Relaxed surfaces of NiMnF6 (R-3)

Miller indices refer to the conventional cell with roughly a = 4.9 Å, c = 13.0 Å. A slab's termination, or an adsorbate's site, needn't be the most stable one. Unless it was free, the lattice is the bulk crystal's, which may come from another functional.

A (01-12) slab (18 F, 3 Mn and 3 Ni atoms, net moment 15 μB), relaxed in r2SCAN+U:
24
Lattice="4.9056 0 0 0 5.2339 0 0 0 24.8109" pbc="T T F"
F 4.29 0.187 7.148
F 0.904 1.848 8.317
F 1.467 4.557 8.332
Mn 4.896 0.32 8.765
Ni 2.405 2.951 8.924
F 3.44 1.322 9.241
F 4.024 4.012 9.238
F 0.607 0.474 10.509
F 1.741 3.096 10.746
F 3.905 2.294 11.897
F 3.295 4.784 11.922
Ni 0 0.636 12.405
Mn 2.453 3.253 12.405
F 1.611 1.722 12.888
F 1.001 4.212 12.914
F 3.165 3.411 14.065
F 4.298 0.798 14.302
F 0.882 2.494 15.573
F 1.465 5.185 15.57
Ni 2.5 3.555 15.886
Mn 0.01 0.952 16.046
F 3.439 1.95 16.479
F 4.002 4.658 16.494
F 0.615 1.085 17.663

A (0001) slab (36 F, 6 Mn and 6 Ni atoms, net moment 30 μB), relaxed in r2SCAN+U:
48
Lattice="4.9056 0 0 0 8.4967 0 0 0 27.4843" pbc="T T F"
F 1.664 0.281 8.268
F 3.955 1.396 8.294
F 1.797 2.808 8.299
F 4.082 4.323 8.322
F 1.424 5.508 8.309
F 4.235 6.918 8.279
Mn 4.89 5.503 9.25
Mn 2.462 1.578 9.255
Ni 0.003 8.443 9.261
F 3.183 0.099 10.335
F 0.917 1.47 10.348
F 0.822 6.969 10.343
F 3.257 2.684 10.442
F 0.678 4.288 10.434
F 3.435 5.75 10.424
Ni 2.467 7.04 11.512
Ni 4.894 2.866 11.569
F 4.273 1.336 12.685
F 1.63 3.013 12.691
F 3.942 4.158 12.717
F 1.8 5.582 12.698
F 4.054 7.283 12.699
F 1.465 8.36 12.667
Mn 0 0 13.742
Mn 2.453 4.248 13.742
F 3.44 0.137 14.818
F 0.852 1.214 14.785
F 3.106 2.915 14.787
F 0.964 4.338 14.767
F 3.276 5.484 14.793
F 0.633 7.161 14.8
Ni 0.011 5.63 15.916
Ni 2.439 1.457 15.972
F 1.649 5.813 17.042
F 4.083 1.528 17.142
F 1.47 2.746 17.06
F 4.228 4.209 17.05
F 3.988 7.027 17.136
F 1.722 8.397 17.149
Ni 4.902 0.053 18.224
Mn 0.015 2.993 18.235
Mn 2.444 6.919 18.229
F 0.671 1.579 19.206
F 3.482 2.989 19.175
F 0.823 4.173 19.162
F 3.109 5.689 19.185
F 0.95 7.101 19.191
F 3.241 8.216 19.216
